Relaxed structures: P3221 SiO2(10-10) on Pmc21 AlInN2(010) [wurtzite (10-10)]

2 cells of SiO2(10-10) on 3 of AlInN2(010), with [0001] along [001]; the film is strained by +1.2% and −0.3% in the plane and −0.1% along its normal. The learned potential PET-MAD placed the film on the substrate, for up to three pairs of terminations. DFT then relaxed up to 6 Å on each side of the interface, with the rest of the substrate held and the rest of the film rigid, and the same atoms of each slab alone.

The strained slab of P3221 SiO2(10-10) alone (60 O and 30 Si atoms), relaxed in r2SCAN+rVV10:
90
Lattice="0 5.3682 0 -9.8641 0 0 0 0 34.56" pbc="T T F"
O -4.318 2.546 6.761
O -7.433 1.809 7.33
O -9.75 3.76 7.422
O -5.029 5.103 7.414
Si -4.133 3.723 7.726
Si -6.403 0.492 7.866
Si -8.194 3.148 7.949
O -2.499 4.382 7.868
O -7.422 4.556 7.957
Si -0.999 4.715 8.058
O -0.628 0.677 8.872
O -6.024 1.065 9.309
O -4.273 3.161 9.328
O -8.744 2.706 9.414
Si -9.68 1.564 10.058
Si -4.823 1.821 10.062
O -3.712 0.727 10.602
O -8.733 0.443 10.667
O -0.718 2.341 11.168
O -5.635 2.284 11.375
O -6.685 4.693 11.798
O -1.786 4.678 11.762
Si -3.261 5.357 11.985
Si -8.139 5.302 12.063
Si -5.697 3.541 12.331
Si -0.765 3.541 12.331
O -9.161 4.165 12.564
O -4.229 4.165 12.564
O -8.108 1.149 13.118
O -3.176 1.149 13.118
O -6.233 2.934 13.724
O -1.301 2.934 13.724
Si -7.174 1.747 14.288
Si -2.242 1.747 14.288
O -6.239 0.555 14.853
O -1.307 0.555 14.853
O -8.106 2.347 15.458
O -3.174 2.347 15.458
O -9.162 4.696 16.016
O -4.23 4.696 16.016
Si -5.698 5.321 16.248
Si -0.766 5.321 16.248
Si -8.163 3.541 16.547
Si -3.231 3.541 16.547
O -6.695 4.165 16.78
O -1.763 4.165 16.78
O -5.642 1.149 17.334
O -0.71 1.149 17.334
O -8.699 2.934 17.94
O -3.767 2.934 17.94
Si -9.64 1.747 18.504
Si -4.708 1.747 18.504
O -8.705 0.555 19.069
O -3.773 0.555 19.069
O -5.64 2.347 19.674
O -0.708 2.347 19.674
O -6.696 4.696 20.232
O -1.764 4.696 20.232
Si -8.164 5.321 20.464
Si -3.232 5.321 20.464
Si -5.697 3.541 20.763
Si -0.765 3.541 20.763
O -9.161 4.165 20.996
O -4.229 4.165 20.996
O -8.108 1.149 21.55
O -3.176 1.149 21.55
O -6.231 2.933 22.159
O -1.299 2.933 22.159
Si -7.172 1.745 22.718
Si -2.24 1.745 22.718
O -6.243 0.557 23.3
O -1.311 0.557 23.3
O -8.11 2.334 23.891
O -3.177 2.334 23.891
O -9.192 4.665 24.467
O -4.26 4.665 24.467
Si -5.723 5.305 24.692
Si -0.791 5.305 24.692
Si -8.184 3.518 24.989
Si -3.252 3.518 24.989
O -6.735 4.174 25.23
O -1.803 4.174 25.23
O -5.599 1.139 25.782
O -0.667 1.139 25.782
O -8.701 2.875 26.38
O -3.769 2.875 26.38
Si -9.377 1.502 26.858
Si -4.445 1.502 26.858
O -8.955 0.651 28.028
O -4.023 0.651 28.028

The interface (24 Al, 24 In, 48 N, 60 O and 30 Si atoms), relaxed in r2SCAN+rVV10:
186
Lattice="0 5.3682 0 -9.8641 0 0 0 0 56" pbc="T T F"
N -6.577 3.134 6.759
N -3.288 3.134 6.759
N 0 3.134 6.759
In -6.578 5.17 6.918
In -3.29 5.17 6.918
In -0.002 5.17 6.918
Al -8.22 2.661 7.542
Al -4.932 2.661 7.542
Al -1.644 2.661 7.542
N -8.222 0.783 7.781
N -4.934 0.783 7.781
N -1.646 0.783 7.781
N -8.221 3.475 9.307
N -4.933 3.475 9.307
N -1.645 3.475 9.307
Al -8.22 5.346 9.522
Al -4.932 5.346 9.522
Al -1.644 5.346 9.522
N -6.577 0.509 10.337
N -3.289 0.509 10.337
N -0.001 0.509 10.337
In -6.577 2.694 10.401
In -3.289 2.694 10.401
In -0.001 2.694 10.401
In -6.576 5.364 12.432
In -3.288 5.364 12.432
In 0 5.364 12.432
N -6.576 3.183 12.512
N -3.288 3.183 12.512
N 0 3.183 12.512
Al -8.22 2.673 13.375
Al -4.932 2.673 13.375
Al -1.644 2.673 13.375
N -8.22 0.796 13.528
N -4.932 0.796 13.528
N -1.644 0.796 13.528
N -8.22 3.481 15.071
N -4.932 3.481 15.071
N -1.644 3.481 15.071
Al -8.22 5.357 15.224
Al -4.932 5.357 15.224
Al -1.644 5.357 15.224
N -6.576 0.499 16.087
N -3.288 0.499 16.087
N 0 0.499 16.087
In -6.576 2.68 16.167
In -3.288 2.68 16.167
In 0 2.68 16.167
In -6.576 5.364 18.194
In -3.288 5.364 18.194
In 0 5.364 18.194
N -6.576 3.183 18.274
N -3.288 3.183 18.274
N 0 3.183 18.274
Al -8.22 2.673 19.137
Al -4.932 2.673 19.137
Al -1.644 2.673 19.137
N -8.22 0.796 19.29
N -4.932 0.796 19.29
N -1.644 0.796 19.29
N -8.22 3.481 20.834
N -4.932 3.481 20.834
N -1.644 3.481 20.834
Al -8.22 5.357 20.986
Al -4.932 5.357 20.986
Al -1.644 5.357 20.986
N -6.576 0.499 21.85
N -3.288 0.499 21.85
N 0 0.499 21.85
In -6.576 2.68 21.929
In -3.288 2.68 21.929
In 0 2.68 21.929
In -6.585 0.01 23.952
In -3.262 0.004 23.972
N -6.552 3.195 24.016
N -0.023 3.19 24.005
In -0.037 5.364 23.959
N -3.271 3.189 24.059
Al -8.224 2.683 24.819
Al -4.927 2.68 24.911
Al -1.624 2.679 24.92
N -8.264 0.817 24.997
N -4.915 0.799 25.012
N -1.638 0.802 25.155
N -8.221 3.539 26.446
N -1.593 3.493 26.622
Al -8.162 0.031 26.708
Al -5.036 0.035 26.73
N -4.936 3.499 26.651
Al -1.655 5.362 26.859
N -6.606 0.611 27.496
N -3.412 0.512 27.649
In -6.66 2.689 27.629
In -3.257 2.687 27.709
In -9.769 2.792 27.705
N -9.848 0.599 27.816
O -8.569 3.955 29.07
O -2.62 3.935 29.275
Si -3.462 5.297 29.31
Si -9.198 0.058 29.368
O -8.236 1.275 29.935
O -2.911 1.292 30
O -4.851 4.917 30.137
O -0.351 5.146 30.617
O -6.217 2.753 30.771
Si -7.648 2.088 31.219
O -1.158 2.692 31.268
Si -2.619 2.045 31.394
Si -5.146 3.856 31.35
Si -0.189 3.909 31.663
O -3.786 3.09 31.774
O -8.566 3.302 31.76
O -7.5 1.048 32.447
O -2.582 0.877 32.505
O -5.711 4.556 32.695
O -0.593 4.497 33.1
Si -6.541 0.318 33.52
Si -1.56 0.312 33.606
O -5.534 1.428 34.139
O -0.624 1.511 34.131
O -7.412 5.043 34.74
O -2.48 5.043 34.74
O -8.468 2.694 35.299
O -3.536 2.694 35.299
Si -5.004 2.069 35.53
Si -0.072 2.069 35.53
Si -7.469 3.849 35.83
Si -2.537 3.849 35.83
O -6.001 3.225 36.062
O -1.069 3.225 36.062
O -4.948 0.873 36.617
O -0.015 0.873 36.617
O -8.005 4.457 37.223
O -3.073 4.457 37.223
Si -8.946 0.276 37.787
Si -4.014 0.276 37.787
O -8.011 1.467 38.352
O -3.079 1.467 38.352
O -4.946 5.043 38.956
O -0.014 5.043 38.956
O -6.002 2.694 39.515
O -1.07 2.694 39.515
Si -7.47 2.069 39.746
Si -2.538 2.069 39.746
Si -5.003 3.849 40.046
Si -0.07 3.849 40.046
O -8.467 3.225 40.279
O -3.535 3.225 40.279
O -7.414 0.873 40.833
O -2.482 0.873 40.833
O -5.539 4.457 41.439
O -0.607 4.457 41.439
Si -6.48 0.276 42.003
Si -1.548 0.276 42.003
O -5.545 1.467 42.568
O -0.613 1.467 42.568
O -7.412 5.043 43.173
O -2.48 5.043 43.173
O -8.468 2.694 43.731
O -3.536 2.694 43.731
Si -5.004 2.069 43.962
Si -0.072 2.069 43.962
Si -7.466 3.858 44.265
Si -2.534 3.858 44.265
O -6.003 3.217 44.514
O -1.071 3.217 44.514
O -4.982 0.841 45.024
O -0.05 0.841 45.024
O -7.96 4.531 45.644
O -3.028 4.531 45.644
Si -8.976 0.278 46.213
Si -4.044 0.278 46.213
O -8.305 1.559 46.899
O -3.373 1.559 46.899
O -4.977 4.864 47.306
O -0.045 4.864 47.306
O -6.683 3.068 48.166
O -1.751 3.068 48.166
Si -5.244 3.632 48.239
Si -0.311 3.632 48.239
Si -7.788 1.851 48.462
Si -2.856 1.851 48.462
O -9.063 2.844 49.006
O -4.131 2.844 49.006
O -7.334 0.622 49.252
O -2.402 0.622 49.252

The strained slab of P3221 SiO2(10-10) alone (60 O and 30 Si atoms), relaxed in r2SCAN+rVV10:
90
Lattice="0 5.3682 0 -9.8641 0 0 0 0 34.56" pbc="T T F"
O -8.114 4.378 7.148
O -2.859 4.201 7.512
Si -8.639 5.362 8.163
Si -3.569 5.281 8.292
O -8.007 1.411 8.57
O -3.069 1.405 8.58
O -4.885 5.031 9.203
O -9.834 5.071 9.219
O -6.03 2.696 9.744
O -1.087 2.707 9.76
Si -7.488 2.055 9.955
Si -2.544 2.068 9.957
Si -5.024 3.822 10.287
Si -0.086 3.847 10.282
O -8.482 3.209 10.492
O -3.562 3.184 10.53
O -2.469 0.856 11.043
O -7.415 0.866 11.056
O -5.55 4.451 11.675
O -0.602 4.454 11.685
Si -6.48 0.281 12.233
Si -1.544 0.28 12.233
O -5.544 1.473 12.798
O -0.615 1.476 12.799
O -7.411 5.052 13.405
O -2.479 5.052 13.405
O -8.467 2.703 13.963
O -3.535 2.703 13.963
Si -5.003 2.078 14.195
Si -0.071 2.078 14.195
Si -7.468 3.858 14.494
Si -2.536 3.858 14.494
O -6 3.234 14.727
O -1.068 3.234 14.727
O -4.947 0.881 15.281
O -0.015 0.881 15.281
O -8.005 4.465 15.887
O -3.072 4.465 15.887
Si -8.945 0.284 16.451
Si -4.013 0.284 16.451
O -8.011 1.476 17.016
O -3.079 1.476 17.016
O -4.945 5.052 17.621
O -0.013 5.052 17.621
O -6.001 2.703 18.179
O -1.069 2.703 18.179
Si -7.47 2.078 18.411
Si -2.537 2.078 18.411
Si -5.002 3.858 18.71
Si -0.07 3.858 18.71
O -8.466 3.234 18.943
O -3.534 3.234 18.943
O -7.413 0.881 19.497
O -2.481 0.881 19.497
O -5.538 4.465 20.104
O -0.606 4.465 20.104
Si -6.479 0.284 20.667
Si -1.547 0.284 20.667
O -5.545 1.476 21.233
O -0.613 1.476 21.233
O -7.411 5.052 21.837
O -2.479 5.052 21.837
O -8.467 2.703 22.395
O -3.535 2.703 22.395
Si -5.003 2.078 22.627
Si -0.071 2.078 22.627
Si -7.465 3.867 22.929
Si -2.533 3.867 22.929
O -6.002 3.225 23.179
O -1.07 3.225 23.179
O -4.981 0.85 23.688
O -0.049 0.85 23.688
O -7.959 4.54 24.308
O -3.027 4.54 24.308
Si -8.975 0.286 24.878
Si -4.043 0.286 24.878
O -8.304 1.568 25.563
O -3.372 1.568 25.563
O -4.976 4.872 25.97
O -0.044 4.872 25.97
O -6.682 3.076 26.831
O -1.75 3.076 26.831
Si -5.243 3.64 26.903
Si -0.311 3.64 26.903
Si -7.787 1.859 27.127
Si -2.855 1.859 27.127
O -9.062 2.852 27.67
O -4.13 2.852 27.67
O -7.334 0.63 27.916
O -2.402 0.63 27.916
